Relaxed structures: Ag on Ga2AsP(110)

The contact is strained to fit the semiconductor's face, in one or more orientations, and the learned potential PET-MAD chose the terminations. DFT then relaxed each cell, with the semiconductor's middle held.

A periodic cell with two interfaces (Ag72As28Ga52P24), relaxed in r2SCAN:
176
Lattice="0 5.5612 0 -15.7215 0 0 0.3815 1.39 40.0649" pbc="T T T"
Ga -13.756 2.732 0
Ga -9.826 2.732 0
Ga -5.896 2.732 0
Ga -1.965 2.732 0
As -11.791 4.171 0
As -7.861 4.171 0
As -3.93 4.171 0
As 0 4.171 0
P -13.756 1.39 1.965
P -9.826 1.39 1.965
P -5.896 1.39 1.965
P -1.965 1.39 1.965
Ga -11.791 5.61 1.965
Ga -7.861 5.61 1.965
Ga -3.93 5.61 1.965
Ga 0 5.61 1.965
Ga -13.756 2.732 3.931
Ga -9.826 2.732 3.931
Ga -5.896 2.732 3.931
Ga -1.965 2.732 3.931
As -11.791 4.171 3.931
As -7.861 4.171 3.931
As -3.93 4.171 3.931
As 0 4.171 3.931
P -13.758 1.388 5.894
P -9.828 1.394 5.903
P -5.901 1.394 5.904
P -1.972 1.389 5.896
Ga -11.792 5.606 5.904
Ga -7.865 5.607 5.902
Ga -3.937 5.606 5.904
Ga -0.005 5.608 5.898
Ga -13.762 2.735 7.859
Ga -9.835 2.745 7.873
Ga -5.899 2.747 7.873
Ga -1.974 2.734 7.862
As -11.796 4.173 7.879
As -7.867 4.186 7.884
As -3.938 4.176 7.882
As -0.008 4.161 7.857
P -13.765 1.35 9.793
P -1.974 1.357 9.802
Ga -11.796 5.615 9.846
Ga -3.942 5.621 9.848
Ga -0.009 5.586 9.827
Ga -7.869 5.689 9.814
P -9.852 1.421 9.853
P -5.888 1.425 9.856
Ga -13.78 2.633 11.759
Ga -1.967 2.643 11.771
Ga -9.832 2.812 11.794
Ga -5.913 2.833 11.782
As -0.009 4.106 11.766
As -7.879 4.297 11.8
As -11.875 4.237 11.866
As -3.873 4.252 11.875
Ag -13.142 6.038 13.798
Ag -2.682 6.003 13.829
Ag -0.049 1.87 13.997
Ag -7.918 5.862 13.977
Ag -10.466 1.765 14.144
Ag -5.345 1.751 14.136
Ag -7.899 3.057 14.229
Ag -10.556 4.582 14.201
Ag -5.262 4.564 14.21
Ag -0.029 4.707 14.249
Ag -13.166 3.193 14.287
Ag -2.622 3.163 14.298
Ag -8.889 1.74 16.514
Ag -14.156 1.755 16.454
Ag -3.673 1.781 16.511
Ag -11.476 3.17 16.548
Ag -6.242 3.176 16.534
Ag -8.893 4.546 16.493
Ag -14.109 4.573 16.548
Ag -3.628 4.585 16.52
Ag -6.29 5.948 16.485
Ag -11.553 5.958 16.464
Ag -1.089 6.018 16.462
Ag -0.974 3.232 16.552
Ag -12.478 1.787 18.844
Ag -7.223 1.79 18.868
Ag -1.985 1.809 18.868
Ag -15.066 3.163 18.884
Ag -9.832 3.165 18.882
Ag -4.599 3.178 18.886
Ag -12.472 4.566 18.886
Ag -7.241 4.568 18.862
Ag -2 4.581 18.874
Ag -15.113 5.962 18.853
Ag -9.865 5.951 18.857
Ag -4.627 5.962 18.868
Ag -10.796 1.793 21.223
Ag -5.547 1.78 21.238
Ag -13.414 3.191 21.237
Ag -8.177 3.177 21.235
Ag -10.806 4.572 21.207
Ag -5.579 4.557 21.205
Ag -0.337 4.557 21.203
Ag -13.431 5.989 21.198
Ag -8.185 5.965 21.207
Ag -2.949 5.968 21.196
Ag -0.311 1.79 21.251
Ag -2.925 3.172 21.251
Ag -14.423 4.631 23.524
Ag -9.164 4.575 23.543
Ag -3.922 4.563 23.528
Ag -1.304 5.96 23.54
Ag -9.117 1.785 23.598
Ag -3.85 1.789 23.623
Ag -14.322 1.855 23.63
Ag -6.512 3.126 23.576
Ag -1.244 3.143 23.641
Ag -11.734 3.174 23.581
Ag -6.523 5.929 23.58
Ag -11.794 5.982 23.552
Ag -12.782 4.574 25.78
Ag -2.247 4.574 25.803
Ag -15.366 6.101 25.827
Ag -10.055 3.154 25.947
Ag -4.928 3.154 25.942
Ag -7.508 4.439 25.859
Ag -10.152 5.961 25.857
Ag -4.854 5.96 25.874
Ag -7.49 1.684 26.076
Ag -15.351 3.269 26.101
Ag -12.729 1.851 26.256
Ag -2.239 1.855 26.253
As -11.485 5.642 28.199
As -3.478 5.648 28.205
Ga -13.387 4.022 28.296
Ga -1.568 4.041 28.312
Ga -9.438 4.247 28.293
Ga -5.52 4.24 28.295
As -15.337 5.504 28.31
As -7.477 5.713 28.271
Ga -15.336 1.422 30.244
Ga -11.404 1.454 30.221
Ga -3.549 1.455 30.23
P -9.458 2.818 30.208
P -5.495 2.817 30.213
Ga -7.477 1.53 30.263
P -13.371 2.747 30.272
P -1.582 2.745 30.272
Ga -13.37 4.125 32.209
Ga -9.446 4.137 32.194
Ga -5.511 4.138 32.196
Ga -1.583 4.126 32.21
As -15.337 5.551 32.209
As -11.404 5.566 32.185
As -7.478 5.578 32.184
As -3.549 5.564 32.19
Ga -15.338 1.437 34.168
Ga -11.406 1.435 34.161
Ga -7.479 1.437 34.166
Ga -3.55 1.437 34.163
P -13.371 2.778 34.172
P -9.442 2.784 34.161
P -5.515 2.784 34.162
P -1.584 2.778 34.172
Ga -13.375 4.122 36.134
Ga -9.444 4.122 36.134
Ga -5.514 4.122 36.134
Ga -1.584 4.122 36.134
As -15.34 5.561 36.134
As -11.41 5.561 36.134
As -7.479 5.561 36.134
As -3.549 5.561 36.134
Ga -15.34 1.439 38.1
Ga -11.41 1.439 38.1
Ga -7.479 1.439 38.1
Ga -3.549 1.439 38.1
P -13.375 2.78 38.1
P -9.444 2.78 38.1
P -5.514 2.78 38.1
P -1.584 2.78 38.1

A periodic cell with two interfaces (Ag56As21Ga39P18), relaxed in r2SCAN:
134
Lattice="0 5.5612 0 -11.7912 0 0 -3.9292 0.0213 40.8008" pbc="T T T"
Ga -9.826 2.732 0
Ga -5.896 2.732 0
Ga -1.965 2.732 0
As -7.861 4.171 0
As -3.93 4.171 0
As 0 4.171 0
Ga -11.791 0.049 1.965
Ga -7.861 0.049 1.965
Ga -3.93 0.049 1.965
P -9.826 1.39 1.965
P -5.896 1.39 1.965
P -1.965 1.39 1.965
Ga -9.826 2.732 3.931
Ga -5.896 2.732 3.931
Ga -1.965 2.732 3.931
As -11.791 4.171 3.931
As -7.861 4.171 3.931
As -3.93 4.171 3.931
Ga -11.794 0.042 5.908
Ga -7.866 0.048 5.899
Ga -3.931 0.048 5.899
P -9.832 1.391 5.897
P -5.899 1.391 5.895
P -1.965 1.391 5.897
Ga -9.835 2.74 7.862
Ga -5.9 2.746 7.855
Ga -1.965 2.74 7.862
As -11.796 4.183 7.894
As -7.869 4.177 7.87
As -3.931 4.177 7.87
Ga -7.861 0.074 9.825
Ga -3.944 0.074 9.824
P -9.834 1.402 9.834
P -5.902 1.399 9.817
P -1.97 1.402 9.834
Ga -11.798 0.066 9.872
Ga -9.823 2.82 11.726
Ga -5.903 2.804 11.709
Ga -1.984 2.821 11.725
As -7.862 4.256 11.843
As -3.945 4.256 11.843
As -11.799 4.298 11.932
Ag -7.35 2.482 14.074
Ag -4.453 2.483 14.074
Ag -10.338 5.243 14.117
Ag -1.462 5.242 14.118
Ag -7.395 5.322 14.15
Ag -10.297 2.41 14.231
Ag -1.506 2.409 14.231
Ag -4.405 5.323 14.15
Ag -8.845 1.083 16.234
Ag -5.901 1.12 16.177
Ag -2.956 1.083 16.234
Ag -11.796 3.856 16.245
Ag -8.841 3.874 16.224
Ag -5.901 3.898 16.204
Ag -2.96 3.874 16.225
Ag -11.796 1.06 16.272
Ag -13.28 2.476 18.331
Ag -10.311 2.476 18.331
Ag -7.364 2.491 18.305
Ag -4.436 2.49 18.305
Ag -13.288 5.253 18.326
Ag -10.303 5.253 18.326
Ag -7.352 5.281 18.308
Ag -4.448 5.281 18.308
Ag -11.795 1.08 20.41
Ag -8.839 1.096 20.41
Ag -5.9 1.111 20.41
Ag -2.96 1.095 20.41
Ag -11.795 3.87 20.41
Ag -8.826 3.876 20.41
Ag -5.9 3.884 20.41
Ag -2.973 3.876 20.41
Ag -13.279 2.478 22.487
Ag -10.31 2.478 22.488
Ag -7.363 2.494 22.514
Ag -4.436 2.494 22.513
Ag -13.286 5.254 22.492
Ag -10.302 5.255 22.493
Ag -7.351 5.284 22.511
Ag -4.447 5.284 22.51
Ag -11.794 1.063 24.54
Ag -8.843 1.09 24.579
Ag -5.899 1.129 24.635
Ag -2.955 1.088 24.577
Ag -11.794 3.859 24.566
Ag -8.839 3.88 24.589
Ag -5.899 3.906 24.609
Ag -2.958 3.879 24.588
Ag -13.293 2.413 26.577
Ag -10.296 2.416 26.58
Ag -7.348 2.494 26.738
Ag -4.45 2.494 26.735
Ag -13.252 5.246 26.69
Ag -10.336 5.249 26.689
Ag -7.392 5.334 26.657
Ag -4.402 5.334 26.657
As -11.784 4.316 28.875
As -7.847 4.275 28.964
As -3.929 4.274 28.962
Ga -13.759 2.839 29.077
Ga -9.807 2.84 29.079
Ga -5.889 2.824 29.097
Ga -11.784 0.088 30.931
Ga -7.848 0.095 30.98
Ga -3.931 0.095 30.978
P -13.748 1.422 30.97
P -9.821 1.422 30.971
P -5.889 1.419 30.987
Ga -13.747 2.761 32.94
Ga -9.826 2.761 32.941
Ga -5.891 2.767 32.948
As -11.786 4.203 32.908
As -7.86 4.197 32.933
As -3.921 4.197 32.932
Ga -11.788 0.063 34.893
Ga -7.859 0.069 34.903
Ga -3.925 0.069 34.902
P -13.75 1.412 34.904
P -9.825 1.412 34.904
P -5.892 1.412 34.907
Ga -13.755 2.753 36.87
Ga -9.825 2.753 36.87
Ga -5.894 2.753 36.87
As -11.79 4.193 36.87
As -7.86 4.193 36.87
As -3.929 4.193 36.87
Ga -11.79 0.07 38.835
Ga -7.86 0.07 38.835
Ga -3.929 0.07 38.835
P -13.755 1.411 38.835
P -9.825 1.411 38.835
P -5.894 1.411 38.835

A periodic cell with two interfaces (Ag32As14Ga26P12), relaxed in r2SCAN:
84
Lattice="3.9304 5.5612 0 -3.9304 5.5612 0 0.0353 0.007 38.2627" pbc="T T T"
As 0 4.171 0
Ga -1.965 8.293 0
Ga 1.965 8.293 0
As 0 9.732 0
Ga 0 0.049 1.965
Ga 0 5.61 1.965
P -1.965 6.951 1.965
P 1.965 6.951 1.965
As 0 4.171 3.931
Ga -1.965 8.293 3.931
Ga 1.965 8.293 3.931
As 0 9.732 3.931
Ga 0.003 0.042 5.9
Ga 0.003 5.603 5.9
P -1.963 6.951 5.884
P 1.967 6.951 5.884
Ga -1.965 8.297 7.836
Ga 1.965 8.297 7.836
As 0.002 4.175 7.869
As 0.002 9.736 7.869
Ga 0.023 0.052 9.841
Ga 0.023 5.613 9.841
P -1.954 6.959 9.782
P 1.976 6.959 9.782
Ga -1.936 8.3 11.785
Ga 1.994 8.3 11.785
As 0.026 4.219 11.891
As 0.026 9.78 11.891
Ag -0.999 6.295 13.091
Ag 2.931 6.294 13.091
Ag 1.019 2.165 14.442
Ag 1.019 7.726 14.442
Ag -2.985 4.895 14.506
Ag 0.945 4.895 14.506
Ag -0.987 3.52 16.041
Ag -0.987 9.082 16.041
Ag -1 6.307 16.054
Ag 2.931 6.307 16.054
Ag 0.951 2.142 17.592
Ag -2.952 4.918 17.576
Ag 0.978 4.918 17.576
Ag 0.951 7.704 17.592
Ag -1.007 3.526 19.123
Ag -0.983 6.308 19.122
Ag 2.947 6.308 19.122
Ag -1.007 9.087 19.123
Ag 0.954 2.144 20.653
Ag -2.949 4.92 20.671
Ag 0.981 4.92 20.671
Ag 0.954 7.705 20.653
Ag -0.982 3.522 22.21
Ag -0.995 6.311 22.197
Ag 2.936 6.311 22.197
Ag -0.982 9.083 22.21
Ag -2.978 4.9 23.743
Ag 0.953 4.9 23.743
Ag 1.028 2.169 23.818
Ag 1.028 7.73 23.818
Ag -0.989 6.294 25.165
Ag 2.941 6.295 25.165
As 0.066 4.23 26.367
As 0.066 9.792 26.367
Ga -1.895 2.749 26.475
Ga -1.895 8.31 26.475
Ga 0.064 0.062 28.42
Ga 0.064 5.623 28.42
P -1.913 6.969 28.48
P 2.017 6.969 28.48
As 0.042 4.185 30.392
Ga -1.925 8.307 30.426
Ga 2.006 8.307 30.426
As 0.042 9.746 30.392
Ga 0.041 0.051 32.363
Ga 0.041 5.612 32.363
P -1.925 6.96 32.378
P 2.006 6.96 32.378
As 0.035 4.178 34.332
Ga -1.93 8.3 34.332
Ga 2.001 8.3 34.332
As 0.035 9.739 34.332
Ga 0.035 0.056 36.297
Ga 0.035 5.617 36.297
P -1.93 6.958 36.297
P 2.001 6.958 36.297

A periodic cell with two interfaces (Ag52As21Ga39P18), relaxed in r2SCAN:
130
Lattice="3.9304 5.5612 0 -7.8608 5.5612 0 2.5152 0.2303 39.3265" pbc="T T T"
Ga -1.965 2.732 0
As -3.93 4.171 0
As 0 4.171 0
Ga -5.896 8.293 0
Ga -1.965 8.293 0
As -3.93 9.732 0
Ga -3.93 5.61 1.965
Ga 0 5.61 1.965
Ga 3.93 5.61 1.965
P -5.896 6.951 1.965
P -1.965 6.951 1.965
P 1.965 6.951 1.965
Ga -1.965 2.732 3.931
Ga 1.965 2.732 3.931
As -3.93 4.171 3.931
As 0 4.171 3.931
Ga -1.965 8.293 3.931
As -3.93 9.732 3.931
Ga -3.936 5.597 5.912
Ga -0.002 5.617 5.898
Ga 3.916 5.612 5.893
P -5.901 6.943 5.891
P -1.974 6.953 5.896
P 1.961 6.968 5.897
Ga 1.947 2.726 7.85
Ga -1.968 2.767 7.858
As -3.959 4.176 7.896
As 0.009 4.19 7.87
Ga -1.986 8.286 7.869
As -3.951 9.728 7.852
Ga 3.892 5.61 9.807
Ga 0.006 5.682 9.8
P -5.942 6.946 9.829
P -1.996 6.922 9.795
P 1.969 7.018 9.828
Ga -3.964 5.579 9.906
Ga 1.791 2.924 11.651
As -3.883 9.548 11.703
Ga -1.936 2.848 11.805
As -4.023 4.191 11.944
As -0.086 4.491 11.927
Ga -1.931 7.992 11.958
Ag 0.061 0.822 12.791
Ag -3.153 6.002 13.681
Ag -0.454 6.575 13.748
Ag -5.719 4.946 14.047
Ag 0.798 3.062 14.217
Ag -1.87 2.107 14.273
Ag 3.419 3.975 14.274
Ag -2.379 7.985 15.459
Ag -3.8 3.558 15.569
Ag -1.214 4.555 15.647
Ag -5.069 7.168 15.624
Ag 0.166 0.732 15.731
Ag 1.411 5.405 15.733
Ag 3.438 3.914 17.136
Ag -1.819 10.372 17.117
Ag -1.846 2.203 17.191
Ag 0.78 3.087 17.186
Ag -3.158 5.834 17.176
Ag -0.523 6.813 17.198
Ag 1.44 5.392 18.734
Ag 4.047 6.286 18.661
Ag -5.124 7.189 18.684
Ag -2.487 8.129 18.725
Ag -1.194 4.49 18.763
Ag 0.131 9.09 18.768
Ag 0.758 3.041 20.181
Ag 3.398 3.955 20.16
Ag -1.843 10.474 20.19
Ag -3.145 5.857 20.279
Ag -0.528 6.776 20.291
Ag 2.075 7.687 20.259
Ag 4.047 6.261 21.685
Ag -5.132 7.254 21.712
Ag -1.193 4.405 21.827
Ag 1.418 5.292 21.776
Ag -2.486 8.21 21.79
Ag 0.097 9.138 21.833
Ag 3.406 3.997 23.241
Ag 0.778 2.887 23.332
Ag -3.212 5.934 23.311
Ag -0.53 6.75 23.277
Ag 2.106 7.574 23.258
Ag -1.886 10.631 23.374
Ag -1.188 4.411 24.705
Ag 1.538 5.185 24.836
Ag -2.578 8.281 24.824
Ag 0.101 9.07 24.773
Ag 2.573 1.993 25.206
Ag 4.331 5.875 25.527
Ag 2.237 7.524 26.11
Ag -3.273 5.992 26.242
Ag -0.497 6.707 26.189
Ga 0.631 2.74 27.32
As 2.499 4.465 27.311
As -1.45 10.127 27.346
Ga -3.401 8.486 27.425
As -1.334 4.447 27.562
Ga 0.483 8.681 27.752
Ga 2.524 5.822 29.414
P 0.55 1.621 29.483
Ga -5.346 5.859 29.467
P -3.38 7.216 29.499
Ga -1.412 5.879 29.569
P 0.563 7.189 29.596
Ga 0.555 2.956 31.445
As 2.514 4.407 31.417
As -1.408 9.973 31.442
As -1.407 4.402 31.492
Ga -3.378 8.536 31.464
Ga 0.555 8.538 31.531
P 0.552 1.625 33.423
Ga -5.346 5.84 33.42
Ga -1.416 5.847 33.444
Ga 2.522 5.828 33.409
P -3.38 7.191 33.43
P 0.556 7.174 33.46
Ga 0.55 2.962 35.396
As -1.415 4.401 35.396
As 2.515 4.401 35.396
Ga -3.38 8.523 35.396
Ga 0.55 8.523 35.396
As -1.415 9.963 35.396
P 0.55 1.62 37.361
Ga -5.346 5.84 37.361
Ga -1.415 5.84 37.361
Ga 2.515 5.84 37.361
P -3.38 7.181 37.361
P 0.55 7.181 37.361
